Relaxed structures from a DFT study of Cr on Ga's site at the As core of the 90° Shockley partial in GaAs (F-43m)

They can include metastable forms and reference structures, such as a clean host or a free molecule. Learned potentials proposed many of the starting structures, and made any amorphous part.

The defect in the dipole's cell (As288CrGa287, net moment 3 μB), relaxed in r2SCAN:
576
Lattice="19.6274 -19.6999 0.0151 21.968 19.6999 -0.0305 0 0 16.0337" pbc="T T T"
As 22.624 -13.539 0.006
Ga 18.006 -12.704 0.007
As 10.985 -10.243 0.015
As 17.972 -10.244 0.006
Ga 20.29 -9.431 0.004
As 20.321 -6.973 0.006
As 27.196 -6.998 0.002
Ga 22.638 -6.154 0.003
Ga 29.502 -6.209 0.018
Ga 8.596 -6.121 0.014
Ga 15.702 -6.136 0
As 29.546 -3.764 0.017
As 36.204 -3.776 -0.005
As 8.503 -3.661 0.015
As 22.754 -3.695 0.001
Ga 3.807 -2.871 0.011
Ga 18.186 -2.866 0.002
Ga 25.074 -2.868 -0.003
As 18.527 -0.421 0.002
Ga 1.105 0.418 0.015
As 28.243 2.814 -0.012
As 21.152 2.872 -0.001
As 35.46 2.853 -0.004
As 14.36 3.002 -0.005
Ga 23.492 3.701 0
Ga 16.647 3.756 0.001
As 30.622 6.093 0.026
As 16.713 6.191 0.008
As 23.593 6.158 0
Ga 19.009 6.995 0
Ga 25.929 6.961 0.007
Ga 32.949 6.968 -0.006
As 12.133 9.415 -0.007
As 19.024 9.442 0.005
As 25.954 9.427 -0.002
Ga 14.425 10.223 0.032
Ga 21.323 10.265 -0.006
Ga 28.279 10.254 0.008
As 21.278 12.721 -0.01
As 28.248 12.722 -0.009
Ga 16.675 13.482 -0.006
Ga 23.582 13.54 -0.014
As 23.47 15.997 -0.024
Ga 18.83 16.807 -0.02
As 3.453 -0.417 0.069
Ga 7.9 0.412 0.062
Ga 30.668 3.596 0.121
As 14.39 12.664 0.079
Ga 31.837 -2.955 0.207
Ga 13.894 0.621 0.259
As 32.31 -0.541 0.63
Ga 11.635 0.615 1.316
As 34.626 -0.578 1.713
Ga 12.176 -6.053 1.944
As 12.235 -3.568 1.856
Ga 24.329 0.416 1.936
As 10.972 2.935 1.899
Ga 8.705 7.013 1.949
As 16.984 -16.811 2.004
Ga 19.286 -15.984 2.011
As 19.171 -13.532 2.009
As 26.047 -13.505 1.99
Ga 14.496 -12.71 2.011
Ga 21.473 -12.717 2.008
As 21.434 -10.265 2.007
As 28.307 -10.257 1.993
As 14.48 -10.235 2.006
Ga 30.615 -9.5 2.006
Ga 9.819 -9.391 2.026
Ga 16.81 -9.418 2.013
Ga 23.734 -9.444 2.008
As 30.598 -7.075 2.015
As 16.843 -6.953 2.018
As 23.752 -6.998 2.007
As 9.828 -6.898 2.013
Ga 26.055 -6.203 2.004
Ga 19.178 -6.147 2.012
As 26.12 -3.761 2.001
As 5.021 -3.674 2.023
As 19.301 -3.688 2.018
Ga 28.41 -2.993 2.015
Ga 35.051 -2.99 1.998
Ga 21.639 -2.858 2.004
Ga 14.676 -2.813 1.981
As 28.858 -0.612 1.979
As 21.968 -0.411 1.986
Ga 17.493 0.423 2.029
Ga 39.261 0.434 1.968
As 4.24 2.873 1.997
As 17.721 2.877 2.006
As 24.659 2.863 1.989
Ga 27.051 3.639 2.001
Ga 20.031 3.702 2.004
Ga 34.19 3.656 1.998
Ga 6.492 3.757 1.961
Ga 13.217 3.825 1.974
As 27.107 6.118 2.001
As 34.141 6.134 1.988
As 13.273 6.241 2.005
As 20.134 6.157 2.004
Ga 29.456 6.93 2.035
Ga 15.578 6.993 2.012
Ga 22.446 6.984 2.003
As 15.579 9.429 2.027
As 22.476 9.443 2
As 29.469 9.424 2.01
Ga 17.87 10.25 2.008
Ga 24.793 10.263 2
As 17.824 12.697 2.006
As 24.761 12.727 1.993
Ga 20.11 13.529 1.994
Ga 27.079 13.562 1.998
As 19.995 15.983 1.981
Ga 22.277 16.816 1.977
As 21.955 19.274 1.979
Ga 32.867 -6.248 2.118
Ga 7.341 -2.801 2.06
As 15.195 -0.399 2.063
Ga 4.64 0.426 2.06
As 31.874 2.757 2.112
As 7.027 -0.346 2.2
As 32.797 -3.812 2.251
Cr 31.065 0.41 2.509
As 11.756 -0.363 3.651
Ga 11.177 -2.758 3.915
As 38.05 -0.42 3.905
Ga 27.679 0.343 3.884
Ga 35.646 0.428 3.851
Ga 9.862 3.807 3.93
As 9.849 6.236 3.946
As 20.441 -16.823 4.013
Ga 22.73 -15.992 4.017
As 15.683 -13.535 4.011
As 22.619 -13.544 4.013
Ga 18.002 -12.715 4.013
Ga 24.909 -12.722 4.009
As 10.985 -10.254 4.024
As 17.972 -10.256 4.012
As 24.864 -10.279 4.01
Ga 27.16 -9.479 4.002
Ga 13.307 -9.383 4.004
Ga 20.289 -9.441 4.012
As 20.322 -6.983 4.012
As 27.154 -7.05 4.011
As 13.323 -6.893 3.983
Ga 29.464 -6.328 4.024
Ga 22.634 -6.158 4.01
Ga 15.679 -6.107 4.02
Ga 8.671 -6.011 4.024
As 29.438 -3.921 4.016
As 22.747 -3.703 4.008
As 36.21 -3.745 4.012
As 15.774 -3.64 4.031
As 8.694 -3.5 4.028
Ga 3.781 -2.883 4.015
Ga 25.061 -2.883 4.002
Ga 18.156 -2.847 4.019
As 3.445 -0.426 4.014
As 25.348 -0.435 3.97
Ga 1.122 0.422 3.991
Ga 20.869 0.422 4.02
As 28.207 2.781 4.01
As 14.293 2.879 3.962
As 21.164 2.872 4.004
As 35.427 2.878 3.983
As 7.578 2.995 3.988
Ga 16.59 3.694 4.004
Ga 23.505 3.695 3.993
Ga 37.758 3.703 3.976
As 16.686 6.147 4.013
As 23.606 6.159 3.999
Ga 12.141 7.022 4.006
Ga 18.988 6.967 4.006
Ga 25.942 6.972 3.997
Ga 32.948 6.951 4
As 12.129 9.447 4.012
As 19.012 9.419 4.006
As 25.976 9.447 3.998
Ga 14.434 10.214 4.035
Ga 21.312 10.251 4.003
Ga 28.306 10.291 4.005
As 21.269 12.708 3.997
As 28.306 12.779 3.995
Ga 16.674 13.503 4.012
Ga 23.572 13.529 3.993
As 23.451 15.985 3.982
Ga 18.83 16.829 3.972
As 18.514 -0.404 4.072
Ga 14.058 0.412 4.053
Ga 30.656 3.568 4.078
As 30.616 6.077 4.059
As 14.408 12.644 4.07
Ga 31.615 -2.954 4.276
Ga 8.061 0.608 4.274
As 31.039 -0.572 4.856
Ga 10.316 0.607 5.341
As 28.767 -0.656 5.828
As 34.746 -0.47 5.914
Ga 39.237 0.421 5.916
As 10.947 2.927 5.912
As 16.966 -16.821 6.012
Ga 19.274 -15.995 6.017
As 19.163 -13.54 6.02
As 26.046 -13.505 6.025
Ga 14.51 -12.699 6.014
Ga 21.468 -12.724 6.02
As 21.428 -10.27 6.019
As 28.31 -10.261 6.006
As 14.486 -10.23 6.004
Ga 30.611 -9.484 6.035
Ga 9.818 -9.395 6.027
Ga 16.815 -9.422 6.014
Ga 23.729 -9.449 6.012
As 30.602 -7.058 6.045
As 16.851 -6.961 6.01
As 23.744 -7.003 6.017
As 9.826 -6.903 6.027
Ga 19.183 -6.151 6.014
Ga 26.047 -6.216 6.016
Ga 12.172 -6.054 6.007
As 26.097 -3.776 6.021
As 4.998 -3.703 6.01
As 19.307 -3.695 6.012
As 12.225 -3.564 6.004
Ga 28.393 -3.057 6.008
Ga 21.644 -2.865 6.013
Ga 35.061 -2.929 6.009
Ga 7.307 -2.824 6.011
As 21.979 -0.419 6.017
Ga 4.476 0.423 6.044
Ga 24.306 0.429 5.991
As 4.236 2.88 6.008
As 17.703 2.87 6.013
As 24.642 2.873 6.002
Ga 13.238 3.723 5.973
Ga 20.025 3.69 6.005
Ga 27.016 3.668 5.979
Ga 34.241 3.69 6.03
Ga 6.501 3.758 6.018
As 20.13 6.149 6.009
As 27.094 6.138 6.005
As 13.261 6.169 5.994
As 34.16 6.156 6.005
Ga 8.71 7.004 5.968
Ga 15.559 6.97 6.017
Ga 22.445 6.973 6.002
Ga 29.437 6.957 6.031
As 15.572 9.412 6.035
As 22.473 9.432 6.004
As 29.462 9.44 6.016
Ga 17.868 10.231 6.009
Ga 24.79 10.249 6.001
As 17.831 12.678 6.002
As 24.752 12.711 5.995
Ga 20.111 13.533 5.997
Ga 27.067 13.54 5.993
As 19.994 15.991 5.979
Ga 22.278 16.824 5.983
As 21.969 19.284 5.958
Ga 32.892 -6.274 6.09
Ga 14.637 -2.784 6.057
As 6.765 -0.408 6.095
Ga 17.33 0.427 6.071
As 32.849 -3.843 6.162
As 14.932 -0.333 6.197
As 31.927 2.817 6.152
Ga 32.507 0.417 6.496
As 10.192 -0.392 7.658
Ga 10.818 -2.785 7.915
Ga 27.865 0.402 7.918
Ga 35.917 0.387 7.866
Ga 9.876 3.775 7.93
As 20.437 -16.825 8.022
Ga 22.726 -15.994 8.025
As 15.682 -13.53 8.023
As 22.626 -13.539 8.023
Ga 18.001 -12.709 8.026
Ga 24.907 -12.679 8.018
As 10.981 -10.253 8.034
As 17.968 -10.249 8.024
As 24.879 -10.238 8.018
Ga 13.312 -9.417 8.012
Ga 20.287 -9.434 8.023
Ga 27.183 -9.439 8.01
As 20.319 -6.975 8.024
As 27.199 -6.994 8.02
As 13.351 -6.941 7.99
Ga 22.636 -6.154 8.023
Ga 29.505 -6.206 8.043
Ga 8.595 -6.121 8.031
Ga 15.699 -6.14 8.018
As 29.56 -3.753 8.04
As 36.218 -3.789 7.995
As 8.502 -3.661 8.032
As 15.824 -3.682 8.015
As 22.75 -3.695 8.024
Ga 3.806 -2.872 8.025
Ga 18.184 -2.867 8.021
Ga 25.069 -2.868 8.019
As 18.528 -0.422 8.02
As 25.476 -0.425 7.953
As 38.22 -0.435 7.957
Ga 1.108 0.417 8.025
Ga 20.854 0.424 8.003
As 28.192 2.842 7.986
As 35.452 2.827 8.013
As 7.63 2.884 8
As 21.154 2.872 8.012
As 14.361 3.002 8.011
Ga 23.493 3.701 8.006
Ga 37.759 3.711 8
Ga 16.648 3.757 8.016
As 30.605 6.101 8.041
As 9.844 6.206 7.966
As 16.713 6.192 8.022
As 23.592 6.157 8.012
Ga 12.143 6.982 7.997
Ga 19.01 6.995 8.014
Ga 25.927 6.961 8.011
Ga 32.941 6.954 8.009
As 12.136 9.409 8.008
As 19.023 9.442 8.017
As 25.953 9.426 8.011
Ga 14.43 10.212 8.042
Ga 21.323 10.264 8.008
Ga 28.278 10.253 8.02
As 21.278 12.72 8.002
As 28.247 12.721 8.006
Ga 16.683 13.471 8.004
Ga 23.582 13.538 8.001
As 23.469 15.996 7.988
Ga 18.84 16.8 7.99
As 3.455 -0.418 8.082
Ga 7.899 0.412 8.081
Ga 30.597 3.613 8.088
As 14.399 12.65 8.081
Ga 31.872 -3.013 8.231
Ga 13.895 0.62 8.275
As 32.441 -0.63 8.767
Ga 11.635 0.614 9.334
As 34.737 -0.617 9.763
As 12.235 -3.569 9.873
As 10.973 2.934 9.916
As 16.99 -16.815 10.02
Ga 19.291 -15.983 10.027
As 19.173 -13.531 10.026
As 26.048 -13.506 10.007
Ga 14.472 -12.745 10.028
Ga 21.477 -12.713 10.025
As 14.466 -10.261 10.023
As 21.44 -10.259 10.024
As 28.308 -10.261 10.009
Ga 30.617 -9.51 10.022
Ga 9.817 -9.393 10.042
Ga 16.799 -9.433 10.03
Ga 23.741 -9.433 10.025
As 30.606 -7.086 10.03
As 16.837 -6.964 10.036
As 23.766 -6.982 10.024
As 9.826 -6.899 10.03
Ga 19.173 -6.152 10.03
Ga 26.072 -6.176 10.021
Ga 12.174 -6.055 9.96
As 5.019 -3.675 10.039
As 19.297 -3.691 10.037
As 26.16 -3.721 10.019
Ga 35.105 -3.037 10.024
Ga 21.634 -2.859 10.024
Ga 28.467 -2.938 10.036
Ga 14.675 -2.813 9.998
As 28.778 -0.481 9.975
As 21.961 -0.411 10.009
Ga 17.495 0.424 10.046
Ga 24.317 0.423 9.961
Ga 39.279 0.432 9.975
As 4.24 2.872 10.014
As 17.724 2.878 10.022
As 24.645 2.869 10.008
Ga 34.157 3.568 10.017
Ga 20.034 3.702 10.021
Ga 27.024 3.66 10.016
Ga 6.493 3.756 9.978
Ga 13.218 3.823 9.991
As 27.096 6.132 10.018
As 34.104 6.073 10.006
As 13.275 6.239 10.021
As 20.135 6.158 10.02
Ga 8.705 7.011 9.966
Ga 15.58 6.99 10.029
Ga 22.447 6.983 10.019
As 15.581 9.425 10.043
As 22.475 9.442 10.017
As 29.464 9.43 10.027
Ga 17.873 10.245 10.024
Ga 24.793 10.26 10.016
As 17.829 12.691 10.021
As 24.76 12.724 10.009
Ga 20.115 13.524 10.01
Ga 27.077 13.561 10.014
As 20 15.978 9.995
Ga 22.281 16.813 9.992
As 21.968 19.271 9.991
Ga 32.89 -6.301 10.132
Ga 7.339 -2.802 10.077
As 15.196 -0.399 10.081
Ga 4.639 0.425 10.076
As 31.71 2.77 10.146
Ga 29.443 6.94 10.051
As 7.026 -0.347 10.217
As 32.853 -3.874 10.254
Ga 31.024 0.393 10.468
As 11.758 -0.363 11.668
Ga 11.177 -2.757 11.931
As 38.095 -0.426 11.923
Ga 27.654 0.394 11.941
Ga 35.717 0.419 11.882
Ga 9.861 3.805 11.947
As 20.443 -16.824 12.03
Ga 22.731 -15.992 12.033
As 15.681 -13.539 12.027
As 22.62 -13.543 12.029
Ga 18.002 -12.716 12.028
Ga 24.91 -12.72 12.025
As 10.983 -10.261 12.039
As 17.972 -10.256 12.028
As 24.866 -10.276 12.026
Ga 27.161 -9.479 12.017
Ga 13.304 -9.388 12.019
Ga 20.29 -9.439 12.028
As 20.325 -6.982 12.028
As 27.156 -7.048 12.025
As 13.321 -6.897 11.999
Ga 29.466 -6.337 12.032
Ga 22.638 -6.153 12.026
Ga 15.677 -6.109 12.036
Ga 8.669 -6.01 12.04
As 29.455 -3.925 12.023
As 36.234 -3.768 12.049
As 22.754 -3.698 12.023
As 15.772 -3.641 12.047
As 8.693 -3.499 12.044
Ga 3.78 -2.884 12.033
Ga 25.071 -2.877 12.02
Ga 18.154 -2.848 12.036
As 3.445 -0.427 12.032
As 25.346 -0.425 11.999
Ga 1.122 0.422 12.01
Ga 20.868 0.424 12.044
As 28.163 2.82 12.046
As 14.294 2.879 11.979
As 21.164 2.874 12.024
As 35.428 2.861 12.001
As 7.578 2.994 12.005
Ga 16.591 3.695 12.022
Ga 23.504 3.698 12.021
Ga 37.76 3.703 11.986
As 16.686 6.148 12.032
As 9.85 6.233 11.963
As 23.605 6.161 12.021
Ga 32.945 6.944 12.02
Ga 12.142 7.018 12.023
Ga 18.989 6.967 12.025
Ga 25.94 6.972 12.026
As 12.132 9.441 12.029
As 19.012 9.419 12.026
As 25.974 9.447 12.019
Ga 21.312 10.25 12.022
Ga 28.303 10.293 12.025
As 21.269 12.707 12.016
As 28.304 12.78 12.013
Ga 16.687 13.484 12.035
Ga 23.572 13.527 12.011
As 23.451 15.983 12.001
Ga 18.848 16.819 11.994
As 18.512 -0.403 12.091
Ga 14.059 0.412 12.07
Ga 30.585 3.612 12.145
As 30.602 6.099 12.082
Ga 14.44 10.2 12.058
As 14.42 12.628 12.099
Ga 31.666 -3.049 12.255
Ga 8.06 0.607 12.292
As 31.147 -0.646 12.764
Ga 10.315 0.606 13.355
As 28.861 -0.631 13.8
As 34.797 -0.47 13.917
Ga 39.243 0.422 13.948
As 10.947 2.926 13.928
As 16.968 -16.82 14.025
Ga 19.276 -15.994 14.031
As 19.165 -13.538 14.035
As 26.046 -13.505 14.042
Ga 14.513 -12.697 14.032
Ga 21.471 -12.721 14.035
As 21.432 -10.266 14.034
As 28.31 -10.262 14.021
As 14.487 -10.228 14.02
Ga 30.613 -9.485 14.048
Ga 9.818 -9.394 14.042
Ga 16.817 -9.42 14.03
Ga 23.733 -9.444 14.028
As 16.852 -6.96 14.026
As 23.752 -6.996 14.031
As 9.826 -6.902 14.041
Ga 26.057 -6.205 14.031
Ga 12.171 -6.054 14.022
Ga 19.185 -6.15 14.03
As 26.121 -3.76 14.031
As 4.997 -3.702 14.029
As 19.309 -3.694 14.026
As 12.224 -3.564 14.02
Ga 28.423 -3.035 14.011
Ga 21.646 -2.863 14.028
Ga 35.066 -2.934 14.029
Ga 7.306 -2.823 14.029
As 21.984 -0.417 14.038
Ga 24.314 0.43 14.03
As 4.236 2.88 14.026
As 17.702 2.871 14.031
As 24.641 2.875 14.034
Ga 13.238 3.723 13.991
Ga 20.024 3.692 14.025
Ga 27.015 3.668 14.047
Ga 34.245 3.695 14.042
Ga 6.5 3.758 14.034
As 27.094 6.138 14.038
As 13.261 6.168 14.013
As 20.129 6.151 14.028
As 34.163 6.159 14.021
Ga 8.71 7.003 13.983
Ga 15.559 6.969 14.039
Ga 22.444 6.974 14.025
As 22.472 9.433 14.024
As 29.461 9.444 14.037
Ga 17.868 10.229 14.032
Ga 24.79 10.25 14.022
As 17.832 12.675 14.032
As 24.751 12.712 14.015
Ga 20.112 13.532 14.019
Ga 27.067 13.54 14.012
As 19.997 15.99 14.008
Ga 22.281 16.823 14.006
As 21.972 19.284 13.981
As 30.604 -7.059 14.056
Ga 32.895 -6.276 14.112
Ga 14.636 -2.784 14.074
As 6.762 -0.407 14.113
Ga 4.474 0.422 14.063
Ga 17.327 0.428 14.089
As 31.926 2.827 14.145
Ga 29.435 6.962 14.069
As 15.573 9.411 14.062
As 32.852 -3.844 14.197
As 14.931 -0.333 14.214
Ga 32.568 0.441 14.413
As 10.193 -0.391 15.673
Ga 10.818 -2.784 15.932
Ga 35.899 0.407 15.904
Ga 9.875 3.776 15.946
As 20.434 -16.824 16.039
Ga 22.724 -15.994 16.042
As 15.689 -13.52 16.039
Ga 24.906 -12.681 16.033
As 24.877 -10.24 16.034
Ga 13.317 -9.409 16.028
Ga 27.181 -9.441 16.024
As 13.353 -6.935 16.005
As 15.826 -3.679 16.03
As 25.516 -0.432 15.968
As 38.204 -0.429 15.983
Ga 20.853 0.424 16.021
Ga 27.945 0.359 15.994
As 7.63 2.885 16.016
Ga 37.764 3.72 16.009
As 9.843 6.208 15.983
Ga 12.142 6.986 16.014
